Relaxed point defects in ZrSiSb (P4/nmm)

Each is one defect in a periodic cell, named by the atoms that it adds and removes. Nearby atoms may have rearranged, and its site needn't be the most stable one. Unless it was free, the lattice is the bulk crystal's, which may come from another functional.

One Zr vacancy (Sb16Si16Zr15), relaxed in r2SCAN:
47
Lattice="-7.498 -7.498 0 0 7.498 8.6992 -14.996 14.996 17.3984" pbc="T T T"
Sb -4.683 -0.94 3.421
Sb -0.836 2.711 3.398
Sb -10.31 -2.812 5.244
Sb -6.561 0.937 5.326
Zr -12.181 -0.941 6.592
Zr -8.415 -0.917 6.628
Zr -8.415 2.791 6.628
Zr -4.707 2.791 6.628
Si -12.179 0.937 8.725
Si -8.45 0.937 8.737
Si -10.321 2.818 8.729
Si -6.561 2.827 8.737
Si -8.442 4.698 8.729
Si -4.68 4.698 8.729
Si -6.561 6.556 8.725
Si -2.823 6.554 8.729
Zr -10.31 4.686 10.832
Zr -6.561 8.435 10.836
Zr -6.561 4.705 10.851
Zr -2.831 8.435 10.851
Sb -8.438 6.558 12.12
Sb -12.285 6.662 12.098
Sb -8.438 10.312 12.12
Sb -4.683 10.312 12.12
Sb -17.808 4.686 13.943
Sb -14.059 4.663 14.026
Sb -10.286 8.435 14.026
Sb -14.059 8.435 14.129
Zr -19.703 6.581 15.327
Zr -15.937 6.557 15.291
Zr -15.937 10.313 15.291
Zr -12.181 10.313 15.291
Si -19.667 8.435 17.436
Si -15.938 8.435 17.424
Si -17.796 10.316 17.428
Si -14.059 10.315 17.424
Si -15.94 12.173 17.428
Si -12.178 12.173 17.428
Si -14.059 14.044 17.436
Si -10.298 14.052 17.428
Zr -17.808 12.184 19.531
Zr -14.059 12.165 19.55
Zr -10.291 15.933 19.55
Sb -15.832 14.16 20.797
Sb -12.285 17.707 20.797
Sb -21.557 12.208 22.726
Sb -17.831 15.933 22.726

One Si vacancy (Sb16Si15Zr16), relaxed in r2SCAN:
47
Lattice="-7.498 -7.498 0 0 7.498 8.6992 -14.996 14.996 17.3984" pbc="T T T"
Sb -4.686 -0.923 3.434
Sb -0.927 2.806 3.387
Sb -10.316 -2.822 5.312
Sb -6.54 0.937 5.359
Zr -12.184 -0.942 6.573
Zr -8.454 -0.941 6.563
Zr -8.454 2.815 6.563
Zr -4.686 2.847 6.62
Si -12.184 0.937 8.699
Si -8.452 0.937 8.676
Si -10.319 2.803 8.699
Si -6.623 2.874 8.699
Si -8.435 4.686 8.699
Si -4.686 4.703 8.723
Si -6.552 6.57 8.699
Si -2.821 6.57 8.699
Zr -10.306 4.668 10.835
Zr -6.564 4.705 10.835
Zr -6.566 8.435 10.825
Zr -2.807 8.435 10.825
Sb -12.184 6.581 12.039
Sb -8.446 6.567 12.086
Sb -8.446 10.304 12.086
Sb -4.686 10.296 12.133
Sb -17.814 4.697 14.012
Sb -14.053 4.676 14.012
Sb -14.045 8.435 13.965
Sb -10.324 8.435 13.965
Zr -19.682 6.525 15.319
Zr -15.915 6.557 15.262
Zr -15.915 10.313 15.262
Zr -12.184 10.315 15.273
Si -15.917 8.435 17.375
Si -14.05 10.301 17.398
Si -17.746 10.372 17.398
Si -15.933 12.184 17.398
Si -12.184 12.168 17.422
Si -14.121 13.997 17.398
Si -10.248 13.997 17.398
Zr -17.804 12.203 19.534
Zr -14.062 12.166 19.534
Zr -14.094 15.933 19.478
Zr -10.274 15.933 19.478
Sb -12.184 17.787 20.738
Sb -15.923 14.065 20.785
Sb -21.551 12.195 22.711
Sb -17.828 15.933 22.757

One Sb vacancy (Sb15Si16Zr16), relaxed in r2SCAN:
47
Lattice="-7.498 -7.498 0 0 7.498 8.6992 -14.996 14.996 17.3984" pbc="T T T"
Sb -4.689 -0.935 3.38
Sb -0.917 2.791 3.448
Sb -10.31 -2.812 5.284
Sb -6.561 0.937 5.302
Zr -12.173 -0.949 6.592
Zr -8.442 -0.944 6.574
Zr -8.442 2.819 6.574
Zr -4.679 2.819 6.574
Si -12.199 0.937 8.69
Si -8.439 0.937 8.691
Si -10.315 2.819 8.695
Si -6.561 2.816 8.691
Si -8.443 4.691 8.695
Si -4.679 4.691 8.695
Si -6.561 6.575 8.69
Si -2.817 6.553 8.695
Zr -10.31 4.686 10.834
Zr -6.561 4.692 10.811
Zr -6.561 8.435 10.814
Zr -2.817 8.435 10.811
Sb -12.205 6.581 12.147
Sb -8.433 6.563 12.079
Sb -8.433 10.307 12.079
Sb -4.689 10.307 12.079
Sb -17.808 4.686 13.983
Sb -14.059 4.706 13.997
Sb -10.33 8.435 13.997
Zr -15.945 6.549 15.291
Zr -19.675 6.554 15.273
Zr -15.945 10.321 15.291
Zr -12.173 10.321 15.291
Si -19.678 8.435 17.39
Si -15.919 8.435 17.389
Si -17.803 10.317 17.394
Si -14.059 10.295 17.389
Si -15.941 12.179 17.394
Si -12.177 12.179 17.394
Si -14.059 14.055 17.39
Si -10.305 14.051 17.394
Zr -17.808 12.184 19.533
Zr -14.059 12.179 19.511
Zr -14.059 15.933 19.495
Zr -10.304 15.933 19.511
Sb -15.913 14.079 20.847
Sb -12.205 17.787 20.847
Sb -21.557 12.164 22.696
Sb -17.787 15.933 22.696
